Relaxed structures: Mg3PdGa2Al3

One point defect at a time was put into Mg3PdGa2Al3: Mg vacancy; Al vacancy; Ga vacancy. The perfect cell has 27 atoms. Its lattice was held, and the atoms relaxed.

Mg3PdGa2Al3 (P31m), relaxed in r2SCAN (VASP):
{"group": "P31m", "cell": {"a": 6.825, "c": 3.939}, "sites": [["Al", "3c", 0, 0.7539, 0.5], ["Ga", "2b", "1/3", "2/3", 0.5], ["Mg", "3c", 0, 0.401, 0], ["Pd", "1a", 0, 0, 0.9999]]}

Mg3PdGa2Al3 (P31m), relaxed in PBEsol (VASP):
{"group": "P31m", "cell": {"a": 6.856, "c": 3.899}, "sites": [["Al", "3c", 0, 0.7529, 0.5], ["Ga", "2b", "1/3", "2/3", 0.5], ["Mg", "3c", 0, 0.3993, 0], ["Pd", "1a", 0, 0, 0.9999]]}

A neutral Mg vacancy in Mg3PdGa2Al3 (P31m), 27-atom cell, relaxed in r2SCAN (VASP):
26
Lattice="3.4126 5.9109 -3.9386 3.4126 -5.9109 -3.9386 -6.8253 0 -3.9386" pbc="T T T"
Al -0.838 1.451 -9.889
Al -0.837 -1.458 -9.829
Al 1.681 -0.005 -9.829
Mg -1.998 -3.577 -7.864
Mg 4.097 -0.058 -7.864
Mg -2.74 0.044 -7.894
Pd -0.006 0.01 -7.871
Mg 1.332 2.395 -7.894
Mg -2.031 3.518 -7.916
Pd -3.398 5.885 -7.882
Mg 1.369 -2.371 -7.833
Ga -3.458 -1.972 -6.023
Ga 3.437 2.008 -6.023
Al 2.572 -4.455 -5.855
Al -0.839 -1.458 -5.881
Al 1.682 -0.003 -5.881
Al -0.842 1.459 -5.909
Ga -3.406 1.977 -5.894
Ga -0.009 3.938 -5.894
Ga 0.029 -3.918 -5.818
Ga 3.378 -1.984 -5.818
Mg -2.762 -0.009 -3.937
Pd -0.019 0.033 -3.935
Mg 1.389 2.388 -3.937
Al -0.828 -1.462 -2.012
Al 1.68 -0.014 -2.012

A neutral Mg vacancy in Mg3PdGa2Al3 (P31m), 27-atom cell, relaxed in PBEsol (VASP):
26
Lattice="3.4279 5.9374 -3.8987 3.4279 -5.9374 -3.8987 -6.8559 0 -3.8987" pbc="T T T"
Al -0.831 1.44 -9.851
Al -0.839 -1.481 -9.697
Al 1.702 -0.014 -9.697
Mg -2.726 0.145 -7.855
Mg 1.238 2.433 -7.855
Mg -2.027 3.512 -7.889
Pd -0.007 0.012 -7.782
Pd -3.378 5.851 -7.811
Mg -1.928 -3.672 -7.749
Mg 1.38 -2.39 -7.702
Mg 4.144 -0.167 -7.749
Ga -3.487 -1.981 -6.126
Ga 3.459 2.029 -6.126
Al -0.862 1.493 -5.86
Al -0.85 -1.45 -5.796
Al 1.681 0.011 -5.796
Ga -3.42 1.994 -5.842
Ga -0.017 3.959 -5.842
Al 2.587 -4.481 -5.732
Ga 0.055 -3.915 -5.583
Ga 3.363 -2.005 -5.583
Mg -2.801 0.008 -3.895
Pd -0.06 0.104 -3.893
Mg 1.393 2.43 -3.895
Al -0.832 -1.475 -2.046
Al 1.694 -0.017 -2.046

A neutral Al vacancy in Mg3PdGa2Al3 (P31m), 27-atom cell, relaxed in r2SCAN (VASP):
26
Lattice="3.4126 5.9109 -3.9386 3.4126 -5.9109 -3.9386 -6.8253 0 -3.9386" pbc="T T T"
Al -0.817 -1.427 -9.855
Al 1.644 -0.006 -9.855
Mg -2.084 -3.53 -7.856
Mg 1.382 -2.394 -7.879
Mg -2.706 0.033 -7.905
Pd 0.028 -0.048 -7.864
Mg 4.1 0.04 -7.856
Mg 1.325 2.36 -7.905
Mg -2.014 3.488 -7.929
Pd -3.392 5.875 -7.891
Ga -0.011 -3.933 -5.912
Ga -3.426 -1.956 -5.911
Ga 3.411 -1.957 -5.912
Al -0.85 -1.447 -5.9
Al 1.678 0.013 -5.9
Al -0.832 1.441 -5.913
Ga -3.41 1.977 -5.909
Ga 3.407 1.989 -5.911
Ga -0.007 3.941 -5.909
Mg 1.391 -2.41 -3.886
Mg -2.744 0.011 -3.934
Pd 0.006 -0.01 -3.932
Mg 1.363 2.382 -3.934
Al -0.86 -1.439 -1.964
Al 1.677 0.025 -1.964
Al -0.829 1.437 -1.958

A neutral Al vacancy in Mg3PdGa2Al3 (P31m), 27-atom cell, relaxed in PBEsol (VASP):
26
Lattice="3.4279 5.9374 -3.8987 3.4279 -5.9374 -3.8987 -6.8559 0 -3.8987" pbc="T T T"
Al -0.824 -1.431 -9.754
Al 1.651 -0.002 -9.754
Mg -2.112 -3.567 -7.767
Mg 1.38 -2.39 -7.796
Mg -2.698 0.044 -7.832
Pd 0.025 -0.044 -7.778
Mg 4.144 0.045 -7.767
Mg 1.31 2.358 -7.832
Mg -2.028 3.512 -7.846
Pd -3.405 5.897 -7.819
Ga -3.442 -1.97 -5.853
Ga 3.427 1.996 -5.853
Ga -0.01 -3.953 -5.849
Ga 3.428 -1.968 -5.849
Al -0.854 -1.461 -5.839
Al 1.692 0.009 -5.839
Al -0.841 1.456 -5.845
Ga -3.431 1.993 -5.848
Ga -0.011 3.967 -5.848
Mg 1.394 -2.414 -3.852
Mg -2.745 0.012 -3.897
Pd 0.007 -0.012 -3.893
Mg 1.362 2.384 -3.897
Al -0.866 -1.457 -1.949
Al 1.695 0.022 -1.949
Al -0.835 1.447 -1.944

A neutral Ga vacancy in Mg3PdGa2Al3 (P31m), 27-atom cell, relaxed in r2SCAN (VASP):
{"group": "R3", "cell": {"a": 11.822, "c": 11.816}, "sites": [["Al", "9b", 0.0747, 0.493, 0.8333], ["Al", "9b", 0.0814, 0.2519, 0.8328], ["Al", "9b", 0.0826, 0.4987, 0.1668], ["Ga", "3a", 0, 0, 0.4978], ["Ga", "3a", 0, 0, 0.8371], ["Ga", "9b", 0.0002, 0.666, 0.5001], ["Mg", "9b", 0.193, 0.1306, 0.3278], ["Mg", "9b", 0.1959, 0.1318, 0.0044], ["Mg", "9b", 0.1964, 0.1315, 0.6677], ["Pd", "9b", 0.0011, 0.3335, 0.9998]]}

A neutral Ga vacancy in Mg3PdGa2Al3 (P31m), 27-atom cell, relaxed in PBEsol (VASP):
{"group": "R3", "cell": {"a": 11.875, "c": 11.696}, "sites": [["Al", "9b", 0.0754, 0.4945, 0.8331], ["Al", "9b", 0.0816, 0.251, 0.8329], ["Al", "9b", 0.0827, 0.2504, 0.5003], ["Ga", "3a", 0, 0, 0.498], ["Ga", "3a", 0, 0, 0.8367], ["Ga", "9b", 0.0001, 0.6677, 0.8334], ["Mg", "9b", 0.1922, 0.1285, 0.3268], ["Mg", "9b", 0.1946, 0.1296, 0.0056], ["Mg", "9b", 0.1969, 0.1308, 0.6676], ["Pd", "9b", 0.001, 0.3336, 0.9998]]}
